Relaxed surfaces of Nb5Si3 (I4/mcm)

Miller indices refer to the conventional cell with roughly a = 6.6 Å, c = 11.9 Å. A slab's termination, or an adsorbate's site, needn't be the most stable one. Unless it was free, the lattice is the bulk crystal's, which may come from another functional.

A (001) slab (20 Nb and 12 Si atoms), relaxed in RPBE with the first 16 atoms held:
32
Lattice="6.6319 0 0 0 6.6319 0 0 0 25.5535" pbc="T T F"
Nb 0 0 10.386
Si 2.459 0.857 10.386
Si 5.775 2.459 10.386
Nb 3.316 3.316 10.386
Si 0.857 4.173 10.386
Si 4.173 5.775 10.386
Nb 4.418 1.102 12.172
Nb 1.102 2.214 12.172
Nb 5.53 4.418 12.172
Nb 2.214 5.53 12.172
Si 0 0 13.382
Si 3.316 3.316 13.382
Nb 2.214 1.102 14.592
Nb 5.53 2.214 14.592
Nb 1.102 4.418 14.592
Nb 4.418 5.53 14.592
Si 0 0 7.64
Si 3.316 3.316 7.64
Nb 4.458 1.142 8.636
Nb 1.142 2.174 8.636
Nb 5.49 4.458 8.636
Nb 2.174 5.49 8.636
Nb 0 0 16.423
Si 4.166 0.85 16.383
Si 0.85 2.466 16.383
Nb 3.316 3.316 16.423
Si 5.782 4.166 16.383
Si 2.466 5.782 16.383
Nb 2.199 1.117 18.044
Nb 5.514 2.199 18.044
Nb 1.117 4.433 18.044
Nb 4.433 5.514 18.044

A (001) slab (20 Nb and 12 Si atoms), relaxed in RPBE with the first 20 atoms held:
32
Lattice="6.6319 0 0 0 6.6319 0 0 0 25.5535" pbc="T T F"
Nb 2.199 1.117 6.259
Nb 5.514 2.199 6.259
Nb 1.117 4.433 6.259
Nb 4.433 5.514 6.259
Nb 0 0 7.881
Si 4.166 0.85 7.921
Si 0.85 2.466 7.921
Nb 3.316 3.316 7.881
Si 5.782 4.166 7.921
Si 2.466 5.782 7.921
Nb 2.214 1.102 9.711
Nb 5.53 2.214 9.711
Nb 1.102 4.418 9.711
Nb 4.418 5.53 9.711
Si 0 0 10.922
Si 3.316 3.316 10.922
Nb 4.418 1.102 12.132
Nb 1.102 2.214 12.132
Nb 5.53 4.418 12.132
Nb 2.214 5.53 12.132
Nb 0 0 13.854
Si 2.473 0.843 13.934
Si 5.789 2.473 13.934
Nb 3.316 3.316 13.854
Si 0.843 4.159 13.934
Si 4.159 5.789 13.934
Nb 4.466 1.15 15.655
Nb 1.15 2.166 15.655
Nb 5.482 4.466 15.655
Nb 2.166 5.482 15.655
Si 0 0 16.629
Si 3.316 3.316 16.629

A (001) slab with H added as an adsorbate (1 H, 20 Nb and 12 Si atoms), relaxed in RPBE with the first 22 atoms held:
33
Lattice="6.6319 0 0 0 6.6319 0 0 0 25.5535" pbc="T T F"
Si 0 0 6.39
Si 3.316 3.316 6.39
Nb 4.458 1.142 7.386
Nb 1.142 2.174 7.386
Nb 5.49 4.458 7.386
Nb 2.174 5.49 7.386
Nb 0 0 9.136
Si 2.459 0.857 9.136
Si 5.775 2.459 9.136
Nb 3.316 3.316 9.136
Si 0.857 4.173 9.136
Si 4.173 5.775 9.136
Nb 4.418 1.102 10.922
Nb 1.102 2.214 10.922
Nb 5.53 4.418 10.922
Nb 2.214 5.53 10.922
Si 0 0 12.132
Si 3.316 3.316 12.132
Nb 2.214 1.102 13.342
Nb 5.53 2.214 13.342
Nb 1.102 4.418 13.342
Nb 4.418 5.53 13.342
Si 4.169 0.853 15.086
Si 2.463 5.779 15.086
Nb 0 0 15.193
Si 0.854 2.462 15.15
Nb 3.316 3.316 15.193
Si 5.778 4.17 15.15
Nb 2.242 1.074 16.78
Nb 5.502 2.186 16.824
Nb 1.13 4.446 16.824
Nb 4.39 5.558 16.78
H 0 3.316 17.98

A (001) slab with H added as an adsorbate (1 H, 20 Nb and 12 Si atoms), relaxed in RPBE with the first 22 atoms held:
33
Lattice="6.6319 0 0 0 6.6319 0 0 0 25.5535" pbc="T T F"
Si 0 0 6.39
Si 3.316 3.316 6.39
Nb 4.458 1.142 7.386
Nb 1.142 2.174 7.386
Nb 5.49 4.458 7.386
Nb 2.174 5.49 7.386
Nb 0 0 9.136
Si 2.459 0.857 9.136
Si 5.775 2.459 9.136
Nb 3.316 3.316 9.136
Si 0.857 4.173 9.136
Si 4.173 5.775 9.136
Nb 4.418 1.102 10.922
Nb 1.102 2.214 10.922
Nb 5.53 4.418 10.922
Nb 2.214 5.53 10.922
Si 0 0 12.132
Si 3.316 3.316 12.132
Nb 2.214 1.102 13.342
Nb 5.53 2.214 13.342
Nb 1.102 4.418 13.342
Nb 4.418 5.53 13.342
Si 4.171 0.855 15.07
Si 0.845 2.459 15.13
Si 5.775 4.161 15.13
Nb 3.31 3.319 15.185
Si 2.468 5.784 15.156
Nb 0.003 6.625 15.184
Nb 2.259 1.15 16.805
Nb 5.489 2.172 16.794
Nb 1.101 4.417 16.786
Nb 4.466 5.576 16.805
H 4.025 0.707 17.797

A (001) slab with H added as an adsorbate (1 H, 20 Nb and 12 Si atoms), relaxed in RPBE with the first 22 atoms held:
33
Lattice="6.6319 0 0 0 6.6319 0 0 0 25.5535" pbc="T T F"
Si 0 0 6.39
Si 3.316 3.316 6.39
Nb 4.458 1.142 7.386
Nb 1.142 2.174 7.386
Nb 5.49 4.458 7.386
Nb 2.174 5.49 7.386
Nb 0 0 9.136
Si 2.459 0.857 9.136
Si 5.775 2.459 9.136
Nb 3.316 3.316 9.136
Si 0.857 4.173 9.136
Si 4.173 5.775 9.136
Nb 4.418 1.102 10.922
Nb 1.102 2.214 10.922
Nb 5.53 4.418 10.922
Nb 2.214 5.53 10.922
Si 0 0 12.132
Si 3.316 3.316 12.132
Nb 2.214 1.102 13.342
Nb 5.53 2.214 13.342
Nb 1.102 4.418 13.342
Nb 4.418 5.53 13.342
Si 4.162 0.849 15.123
Si 0.849 2.47 15.123
Si 5.783 4.162 15.123
Si 2.47 5.783 15.123
Nb 0 0 15.196
Nb 3.316 3.316 15.192
Nb 2.201 1.13 16.781
Nb 5.502 2.201 16.781
Nb 1.13 4.431 16.781
Nb 4.431 5.502 16.781
H 0 0 17.188
